Relaxed structures: R-3m Ge4As2Te7(0001) on F-43m GaAs(111)A

4 cells of Ge4As2Te7(0001) on 4 of GaAs(111)A, with [11-20] along [10-1]; the film is strained by −3.6% and −3.6% in the plane and +3.5% along its normal. The learned potential PET-MAD placed the film on the substrate, for up to three pairs of terminations. DFT then relaxed up to 6 Å on each side of the interface, with the rest of the substrate held and the rest of the film rigid, and the same atoms of each slab alone.

The interface (36 As, 28 Ga, 16 Ge and 28 Te atoms), relaxed in r2SCAN+rVV10:
108
Lattice="7.9899 0 0 3.9949 6.9194 0 0 0 60.48" pbc="T T F"
Ga 7.99 0.002 7.542
As 4 2.304 8.409
As 7.991 2.205 8.833
As 5.91 5.815 8.824
As 10.081 5.816 8.83
Ga 3.998 0.146 9.491
Ga 2.131 3.383 9.485
Ga 5.864 3.388 9.49
Ga 0.01 0 10.052
As 5.997 3.462 12.018
As 9.984 3.462 12.014
As 7.992 6.913 12.018
As 0.001 0.001 12.353
Ga 1.998 1.153 12.907
Ga 5.992 1.153 12.907
Ga 3.995 4.613 12.907
Ga 7.99 4.613 12.907
As 1.998 1.153 15.353
As 5.992 1.153 15.353
As 3.995 4.613 15.353
As 7.99 4.613 15.353
Ga 3.995 2.307 16.169
Ga 7.99 2.307 16.169
Ga 5.992 5.766 16.169
Ga 9.987 5.766 16.169
As 3.995 2.307 18.615
As 7.99 2.307 18.615
As 5.992 5.766 18.615
As 9.987 5.766 18.615
Ga 0 0 19.431
Ga 3.995 0 19.431
Ga 1.998 3.46 19.431
Ga 5.992 3.46 19.431
As 0 0 21.877
As 3.995 0 21.877
As 1.998 3.46 21.877
As 5.992 3.46 21.877
Ga 1.998 1.153 22.692
Ga 5.992 1.153 22.692
Ga 3.995 4.613 22.692
Ga 7.99 4.613 22.692
As 1.976 1.138 25.129
As 5.993 1.144 25.128
As 3.989 4.612 25.129
As 7.989 4.611 25.156
Ga 3.981 2.294 25.904
Ga 7.978 2.295 25.991
Ga 5.977 5.757 25.992
Ga 9.994 5.767 25.998
As 3.96 2.279 28.381
As 7.961 2.011 28.455
As 5.734 5.87 28.461
As 10.257 5.915 28.469
Ga 6.096 3.506 28.685
Ga 9.818 3.541 28.667
Ga 7.983 6.726 28.663
Te 2.006 3.341 31.643
Te 5.998 3.333 31.648
Te 4.015 6.806 31.577
Te 8.004 6.797 31.655
As 2.043 1.003 33.224
As 6.115 0.993 33.234
As 8.063 4.486 33.22
As 4.067 4.554 33.198
Te 8 2.186 35.101
Te 9.998 5.648 35.088
Te 5.998 5.651 35.093
Te 4.004 2.189 35.151
Ge 2.034 3.334 36.849
Ge 6.029 3.334 36.849
Ge 4.031 6.794 36.849
Ge 8.026 6.794 36.849
Te 2.03 1.052 38.674
Te 6.025 1.052 38.674
Te 4.027 4.512 38.674
Te 8.022 4.512 38.674
Ge 4.03 2.185 40.468
Ge 8.025 2.185 40.468
Ge 6.028 5.644 40.468
Ge 10.023 5.644 40.468
Te 2.029 3.361 42.26
Te 6.024 3.361 42.26
Te 4.026 6.821 42.26
Te 8.021 6.821 42.26
Ge 2.033 1.031 44.105
Ge 6.027 1.031 44.105
Ge 4.03 4.491 44.105
Ge 8.025 4.491 44.105
Te 4.025 2.203 45.86
Te 8.02 2.203 45.86
Te 6.023 5.663 45.86
Te 10.017 5.663 45.86
Ge 2.032 3.334 47.731
Ge 6.027 3.334 47.731
Ge 4.03 6.794 47.731
Ge 8.025 6.794 47.731
Te 2.031 1.048 49.443
Te 6.026 1.048 49.443
Te 4.028 4.508 49.443
Te 8.023 4.508 49.443
As 4.035 2.18 51.344
As 8.03 2.18 51.344
As 6.033 5.64 51.344
As 10.028 5.64 51.344
Te 2.029 3.356 52.951
Te 6.024 3.356 52.951
Te 4.027 6.816 52.951
Te 8.021 6.816 52.951

The strained slab of R-3m Ge4As2Te7(0001) alone (8 As, 16 Ge and 28 Te atoms), relaxed in r2SCAN+rVV10:
52
Lattice="7.9899 0 0 3.9949 6.9194 0 0 0 34.56" pbc="T T F"
Te 1.959 3.295 6.627
Te 5.954 3.295 6.627
Te 3.957 6.755 6.627
Te 7.952 6.755 6.627
As 2.049 1.018 8.201
As 6.044 1.018 8.201
As 4.047 4.478 8.201
As 8.042 4.478 8.201
Te 3.957 2.142 10.106
Te 7.952 2.142 10.106
Te 5.955 5.602 10.106
Te 9.949 5.602 10.106
Ge 1.995 3.295 11.844
Ge 5.99 3.295 11.844
Ge 3.993 6.755 11.844
Ge 7.988 6.755 11.844
Te 1.991 1.013 13.669
Te 5.986 1.013 13.669
Te 3.989 4.473 13.669
Te 7.984 4.473 13.669
Ge 3.992 2.145 15.463
Ge 7.987 2.145 15.463
Ge 5.989 5.605 15.463
Ge 9.984 5.605 15.463
Te 1.99 3.321 17.256
Te 5.985 3.321 17.256
Te 3.988 6.781 17.256
Te 7.983 6.781 17.256
Ge 1.994 0.992 19.1
Ge 5.989 0.992 19.1
Ge 3.992 4.451 19.1
Ge 7.986 4.451 19.1
Te 3.986 2.164 20.855
Te 7.982 2.164 20.855
Te 5.984 5.623 20.855
Te 9.979 5.623 20.855
Ge 1.994 3.294 22.727
Ge 5.989 3.294 22.727
Ge 3.991 6.754 22.727
Ge 7.986 6.754 22.727
Te 1.992 1.009 24.438
Te 5.987 1.009 24.438
Te 3.99 4.468 24.438
Te 7.984 4.468 24.438
As 3.997 2.141 26.339
As 7.992 2.141 26.339
As 5.994 5.601 26.339
As 9.989 5.601 26.339
Te 1.991 3.317 27.947
Te 5.986 3.317 27.947
Te 3.988 6.777 27.947
Te 7.983 6.777 27.947

The interface (36 As, 28 Ga, 16 Ge and 28 Te atoms), relaxed in r2SCAN+rVV10:
108
Lattice="7.9899 0 0 3.9949 6.9194 0 0 0 60.48" pbc="T T F"
As 4.051 2.331 7.636
As 7.944 2.33 7.638
As 5.997 5.704 7.633
Ga 0.418 0.232 8.734
Ga 3.59 0.231 8.731
Ga 2.004 2.982 8.731
Ga 5.997 3.459 8.713
As 9.989 3.481 11.141
As 8.008 6.909 11.144
As 11.969 6.908 11.144
As 5.994 3.458 11.166
Ga 1.998 1.155 11.968
Ga 5.993 1.17 11.964
Ga 4.011 4.605 11.965
Ga 7.975 4.605 11.964
As 1.998 1.153 14.422
As 5.992 1.153 14.422
As 3.995 4.613 14.422
As 7.99 4.613 14.422
Ga 3.995 2.307 15.238
Ga 7.99 2.307 15.238
Ga 5.992 5.766 15.238
Ga 9.987 5.766 15.238
As 3.995 2.307 17.684
As 7.99 2.307 17.684
As 5.992 5.766 17.684
As 9.987 5.766 17.684
Ga 0 0 18.5
Ga 3.995 0 18.5
Ga 1.998 3.46 18.5
Ga 5.992 3.46 18.5
As 0 0 20.946
As 3.995 0 20.946
As 1.998 3.46 20.946
As 5.992 3.46 20.946
Ga 1.998 1.153 21.761
Ga 5.992 1.153 21.761
Ga 3.995 4.613 21.761
Ga 7.99 4.613 21.761
As 1.998 1.153 24.208
As 5.992 1.153 24.208
As 3.995 4.613 24.208
As 7.99 4.613 24.208
Ga 7.973 2.316 24.81
Ga 4.007 2.308 25.073
Ga 5.998 5.758 25.079
Ga 10.002 5.759 25.112
As 7.843 2.395 27.148
As 3.998 2.28 27.57
As 10.072 5.724 27.642
As 6.02 5.804 27.578
Ga 8.064 0.222 28.239
Ga 9.844 3.292 28.218
Ga 6.01 3.47 28.36
Ga 8.061 6.891 28.437
As 1.035 1.725 30.025
Te 6.893 2.956 30.996
Te 8.796 6.465 31.119
Te 3.062 2.946 31.732
Te 4.956 6.264 31.733
As 3.192 0.493 33.05
As 7.118 0.685 33.108
As 9.059 4.013 33.156
As 5.046 4.033 33.282
Te 8.897 1.782 34.93
Te 10.903 5.224 35.033
Te 4.935 1.762 35.2
Te 6.909 5.23 35.209
Ge 2.967 2.917 36.838
Ge 6.962 2.917 36.838
Ge 4.964 6.377 36.838
Ge 8.959 6.377 36.838
Te 2.963 0.635 38.663
Te 6.958 0.635 38.663
Te 4.96 4.094 38.663
Te 8.955 4.094 38.663
Ge 4.963 1.767 40.457
Ge 8.958 1.767 40.457
Ge 6.961 5.227 40.457
Ge 10.956 5.227 40.457
Te 2.962 2.943 42.25
Te 6.957 2.943 42.25
Te 4.959 6.403 42.25
Te 8.954 6.403 42.25
Ge 2.966 0.614 44.094
Ge 6.961 0.614 44.094
Ge 4.963 4.073 44.094
Ge 8.958 4.073 44.094
Te 4.958 1.785 45.85
Te 8.953 1.785 45.85
Te 6.955 5.245 45.85
Te 10.951 5.245 45.85
Ge 2.965 2.916 47.721
Ge 6.96 2.916 47.721
Ge 4.963 6.376 47.721
Ge 8.958 6.376 47.721
Te 2.964 0.631 49.432
Te 6.959 0.631 49.432
Te 4.961 4.09 49.432
Te 8.956 4.09 49.432
As 4.968 1.763 51.333
As 8.963 1.763 51.333
As 6.966 5.223 51.333
As 10.961 5.223 51.333
Te 2.962 2.939 52.941
Te 6.957 2.939 52.941
Te 4.96 6.398 52.941
Te 8.954 6.398 52.941
